Relaxed structures: R-3c RhF3(10-14) on R-3m LaSb5O12(10-14)

2 cells of RhF3(10-14) on 1 of LaSb5O12(10-14), with [20-2-1] along [1-210]; the film is strained by +3.7% and +1.4% in the plane and −2.1% along its normal. The learned potential PET-MAD placed the film on the substrate, for up to three pairs of terminations. DFT then relaxed up to 6 Å on each side of the interface, with the rest of the substrate held and the rest of the film rigid, and the same atoms of each slab alone.

The interface (108 F, 6 La, 72 O, 36 Rh and 30 Sb atoms), relaxed in r2SCAN+rVV10:
252
Lattice="7.285 0 0 0 10.0328 0 0 0 60.48" pbc="T T F"
O 6.77 6.853 7.294
Sb 1.395 6.345 7.577
O 0.045 0.133 8.195
Sb 0.007 2.056 8.263
O 6.149 7.578 8.379
O 1.693 7.929 8.628
O 1.347 5.138 9.166
O 5.78 2.18 9.525
Sb 0.101 8.704 9.492
O 1.456 2.24 9.569
O 5.606 5.07 9.564
La 3.761 3.837 9.774
O 3.626 1.197 10.528
Sb 7.187 5.265 10.673
O 5.926 9.453 10.664
O 1.364 9.505 10.801
O 0.037 7.252 10.879
Sb 5.441 1.246 11.263
Sb 1.82 1.316 11.302
O 3.579 5.37 11.668
Sb 3.642 7.369 11.669
O 4.994 3.119 11.852
O 2.269 3.16 11.854
O 7.256 1.448 12.015
O 5.054 0.375 13
O 5.095 7.429 13
O 2.218 7.477 13.028
La 0.008 8.916 12.981
O 2.187 0.461 13.057
Sb 3.637 3.921 13.051
O 0 6.421 14
O 2.272 4.724 14.203
O 5.013 4.724 14.203
Sb 3.642 0.519 14.407
O 3.642 2.501 14.406
Sb 1.821 6.568 14.749
Sb 5.464 6.568 14.749
O 0 0.602 15.091
Sb 0 2.583 15.09
O 1.371 8.411 15.294
O 5.914 8.411 15.294
O 3.642 6.715 15.497
O 1.438 2.691 16.449
O 5.847 2.691 16.449
La 3.642 4.196 16.468
O 1.438 5.702 16.486
O 5.847 5.702 16.486
Sb 0 9.213 16.468
O 3.642 1.678 17.438
O 1.371 10.014 17.642
O 5.914 10.014 17.642
Sb 0 5.809 17.845
O 0 7.791 17.844
Sb 1.821 1.825 18.187
Sb 5.464 1.825 18.187
O 3.642 5.891 18.529
Sb 3.642 7.873 18.528
O 2.272 3.668 18.732
O 5.013 3.668 18.732
O 0 1.972 18.935
O 2.204 0.959 19.925
O 5.081 0.959 19.925
Sb 3.642 4.47 19.906
O 2.204 7.98 19.887
O 5.081 7.98 19.887
La 0 9.486 19.906
O 0 6.968 20.876
O 2.272 5.271 21.08
O 5.013 5.271 21.08
Sb 3.642 1.066 21.284
O 3.642 3.048 21.282
Sb 1.821 7.114 21.625
Sb 5.464 7.114 21.625
O 0 1.149 21.968
Sb 0 3.13 21.966
O 1.371 8.958 22.17
O 5.914 8.958 22.17
O 3.642 7.261 22.374
O 5.809 3.162 23.279
O 5.855 6.21 23.347
Sb 7.274 9.76 23.342
O 1.387 3.295 23.389
La 3.642 4.745 23.361
O 1.444 6.269 23.367
O 3.585 2.208 24.34
O 1.352 0.545 24.532
O 5.891 0.493 24.51
Sb 7.281 6.336 24.711
O 7.182 8.316 24.699
Sb 5.446 2.317 25.04
Sb 1.781 2.41 25.117
Sb 3.491 8.45 25.447
O 4.986 4.162 25.5
O 3.584 6.451 25.468
O 7.244 2.457 25.833
O 2.274 4.22 25.751
O 1.968 8.499 26.58
O 4.977 1.418 26.755
Sb 3.771 4.992 26.812
La 0.193 9.876 26.755
O 2.165 1.525 26.888
O 4.878 8.693 27.057
O 5.465 5.878 27.392
Sb 3.664 1.766 28.107
O 3.796 3.643 28.187
O 3.068 6.141 28.349
Sb 4.733 7.329 28.381
F 6.721 1.063 28.716
F 2.441 9.661 28.907
F 6.685 7.508 28.989
F 0.404 4.642 29.424
O 4.039 7.754 30.074
F 5.126 5.277 30.303
Rh 3.186 0.692 30.38
F 1.41 1.537 30.483
Rh 3.26 6.038 30.507
Rh 6.989 6.032 30.497
F 5.063 9.957 30.473
Rh 6.894 0.702 30.621
F 1.476 6.862 30.628
F 6.317 2.473 31.286
F 2.653 4.165 31.261
F 6.194 7.601 31.453
F 2.353 9.298 31.542
F 3.742 1.754 32.033
F 0.064 4.965 32.13
F 3.526 6.596 32.398
F 7.187 0.077 32.464
Rh 3 3.331 33.033
F 4.823 4.136 33.027
F 1.178 2.537 33.071
Rh 6.645 3.34 33.062
F 4.714 9.152 33.13
F 1.073 7.567 33.199
Rh 2.894 8.342 33.156
Rh 6.546 8.38 33.18
F 2.256 0.007 33.95
F 5.895 6.671 33.936
F 5.888 1.742 33.967
F 2.249 4.928 33.966
F 3.331 2.493 34.867
F 6.986 4.188 34.868
F 3.331 7.509 34.867
F 6.986 9.204 34.868
F 4.457 0.043 35.687
Rh 2.633 0.834 35.692
Rh 6.275 0.834 35.693
F 0.809 1.629 35.689
F 4.457 5.059 35.687
Rh 2.633 5.85 35.692
Rh 6.275 5.85 35.693
F 0.809 6.645 35.689
F 5.562 2.497 36.516
F 1.932 4.194 36.521
F 5.562 7.513 36.516
F 1.932 9.21 36.521
F 3.006 1.68 37.445
F 6.636 5.001 37.444
F 3.006 6.696 37.445
F 6.636 10.018 37.444
F 0.477 2.551 38.264
Rh 2.295 3.342 38.27
Rh 5.938 3.342 38.269
F 4.114 4.137 38.266
F 0.477 7.567 38.264
Rh 2.295 8.359 38.27
Rh 5.938 8.358 38.269
F 4.114 9.154 38.266
F 5.237 1.685 39.098
F 1.582 5.005 39.093
F 5.237 6.702 39.098
F 1.582 10.021 39.093
F 2.656 2.493 40.021
F 6.311 4.188 40.022
F 2.656 7.509 40.021
F 6.311 9.204 40.022
F 3.782 0.043 40.841
Rh 1.958 0.834 40.846
Rh 5.6 0.834 40.846
F 0.134 1.629 40.843
F 3.782 5.059 40.841
Rh 1.958 5.85 40.846
Rh 5.6 5.85 40.846
F 0.134 6.645 40.843
F 4.887 2.497 41.67
F 1.257 4.194 41.675
F 4.887 7.513 41.67
F 1.257 9.21 41.675
F 2.332 1.68 42.599
F 5.961 5.001 42.598
F 2.332 6.696 42.599
F 5.961 10.018 42.598
F 7.087 2.551 43.418
Rh 1.62 3.342 43.423
Rh 5.263 3.342 43.423
F 3.439 4.137 43.42
F 7.087 7.567 43.418
Rh 1.62 8.359 43.423
Rh 5.263 8.358 43.423
F 3.439 9.154 43.42
F 0.907 5.005 44.247
F 0.907 10.021 44.247
F 4.562 1.685 44.252
F 4.562 6.702 44.252
F 1.981 2.493 45.175
F 5.636 4.188 45.176
F 1.981 7.509 45.175
F 5.636 9.204 45.176
F 3.107 0.043 45.995
Rh 1.283 0.834 46
Rh 4.925 0.834 46
F 6.744 1.629 45.997
F 3.107 5.059 45.995
Rh 1.283 5.85 46
Rh 4.925 5.85 46
F 6.744 6.645 45.997
F 4.212 2.497 46.824
F 0.583 4.194 46.829
F 4.212 7.513 46.824
F 0.583 9.21 46.829
F 1.653 1.675 47.746
F 5.294 5.011 47.748
F 1.653 6.691 47.746
F 5.294 10.027 47.748
F 6.405 2.547 48.583
Rh 0.945 3.336 48.575
Rh 4.584 3.35 48.572
F 2.762 4.142 48.585
F 6.405 7.564 48.583
Rh 0.945 8.352 48.575
Rh 4.584 8.366 48.572
F 2.762 9.158 48.585
F 3.875 1.735 49.455
F 0.234 4.947 49.458
F 3.875 6.751 49.455
F 0.234 9.964 49.458
F 4.976 4.161 50.349
F 4.976 9.178 50.349
F 1.335 2.523 50.352
F 1.335 7.539 50.352
Rh 4.384 0.812 51.206
Rh 0.739 0.857 51.208
F 6.186 1.639 51.247
Rh 4.384 5.828 51.206
Rh 0.739 5.874 51.208
F 6.186 6.656 51.247
F 2.542 0.034 51.263
F 2.542 5.05 51.263
F 4.759 0.011 52.845
F 4.759 5.028 52.845
F 1.092 1.644 52.857
F 1.092 6.66 52.857

The strained slab of R-3c RhF3(10-14) alone (108 F and 36 Rh atoms), relaxed in r2SCAN+rVV10:
144
Lattice="7.285 0 0 0 10.0328 0 0 0 38.4" pbc="T T F"
F 6.385 1.597 7.211
F 2.738 4.92 7.211
F 6.385 6.613 7.211
F 2.738 9.937 7.211
Rh 3.12 0.716 8.847
Rh 6.763 0.785 8.848
F 1.319 1.544 8.823
F 4.962 4.974 8.821
Rh 3.12 5.732 8.847
Rh 6.763 5.801 8.848
F 1.319 6.561 8.823
F 4.962 9.99 8.821
F 6.199 2.438 9.701
F 2.558 4.079 9.7
F 6.199 7.454 9.701
F 2.558 9.096 9.7
F 3.631 1.644 10.603
F 7.272 4.875 10.605
F 3.631 6.66 10.603
F 7.272 9.892 10.605
F 1.113 2.462 11.469
Rh 2.932 3.266 11.473
Rh 6.576 3.251 11.474
F 4.756 4.054 11.472
F 1.113 7.478 11.468
Rh 2.932 8.282 11.472
Rh 6.576 8.267 11.474
F 4.755 9.07 11.472
F 5.861 1.589 12.296
F 2.216 4.927 12.296
F 5.861 6.606 12.296
F 2.216 9.943 12.296
F 3.284 2.409 13.219
F 6.939 4.104 13.22
F 3.284 7.425 13.219
F 6.939 9.12 13.22
Rh 2.585 0.75 14.044
Rh 6.227 0.75 14.044
F 0.761 1.545 14.041
F 4.409 4.975 14.039
Rh 2.585 5.766 14.044
Rh 6.227 5.766 14.044
F 0.761 6.561 14.041
F 4.409 9.992 14.039
F 5.515 2.413 14.868
F 1.885 4.109 14.873
F 5.515 7.429 14.868
F 1.885 9.126 14.873
F 2.959 1.596 15.797
F 6.589 4.917 15.796
F 2.959 6.612 15.797
F 6.589 9.933 15.796
F 0.429 2.467 16.616
Rh 2.248 3.258 16.621
Rh 5.89 3.258 16.621
F 4.066 4.053 16.618
F 0.429 7.483 16.616
Rh 2.248 8.274 16.621
Rh 5.89 8.274 16.621
F 4.066 9.069 16.618
F 5.19 1.601 17.45
F 1.535 4.921 17.445
F 5.19 6.618 17.45
F 1.535 9.937 17.445
F 2.609 2.409 18.373
F 6.264 4.104 18.374
F 2.609 7.425 18.373
F 6.264 9.12 18.374
Rh 1.91 0.75 19.198
Rh 5.552 0.75 19.198
F 0.086 1.545 19.195
F 3.734 4.975 19.193
Rh 1.91 5.766 19.198
Rh 5.552 5.766 19.198
F 0.086 6.561 19.195
F 3.734 9.992 19.193
F 4.84 2.413 20.022
F 1.21 4.109 20.027
F 4.84 7.429 20.022
F 1.21 9.126 20.027
F 5.914 4.917 20.95
F 5.914 9.933 20.95
F 2.284 1.596 20.951
F 2.284 6.612 20.951
F 7.039 2.467 21.77
Rh 1.573 3.258 21.775
Rh 5.215 3.258 21.775
F 3.391 4.053 21.772
F 7.039 7.483 21.77
Rh 1.573 8.274 21.775
Rh 5.215 8.274 21.775
F 3.391 9.069 21.772
F 4.515 1.601 22.604
F 0.86 4.921 22.599
F 4.515 6.618 22.604
F 0.86 9.937 22.599
F 1.934 2.409 23.527
F 5.589 4.104 23.528
F 1.934 7.425 23.527
F 5.589 9.12 23.528
F 6.696 1.545 24.349
F 3.059 4.975 24.347
F 6.696 6.561 24.349
F 3.059 9.992 24.347
Rh 1.235 0.75 24.352
Rh 4.878 0.75 24.352
Rh 1.235 5.766 24.352
Rh 4.878 5.766 24.352
F 4.165 2.413 25.176
F 0.535 4.109 25.181
F 4.165 7.429 25.176
F 0.535 9.126 25.181
F 1.606 1.591 26.098
F 5.247 4.926 26.1
F 1.606 6.607 26.098
F 5.247 9.943 26.1
F 6.358 2.463 26.934
Rh 0.897 3.252 26.927
Rh 4.537 3.266 26.924
F 2.715 4.058 26.936
F 6.358 7.48 26.934
Rh 0.897 8.268 26.927
Rh 4.537 8.282 26.924
F 2.715 9.074 26.936
F 3.827 1.65 27.807
F 0.187 4.863 27.81
F 3.827 6.667 27.807
F 0.187 9.88 27.81
F 1.288 2.438 28.704
F 4.928 4.077 28.7
F 1.288 7.455 28.704
F 4.928 9.094 28.7
Rh 4.337 0.728 29.558
Rh 0.691 0.773 29.56
F 6.138 1.555 29.599
F 2.495 4.966 29.615
Rh 4.337 5.744 29.558
Rh 0.691 5.79 29.56
F 6.138 6.572 29.599
F 2.495 9.982 29.615
F 1.045 1.56 31.209
F 4.712 4.944 31.197
F 1.045 6.576 31.209
F 4.712 9.96 31.197
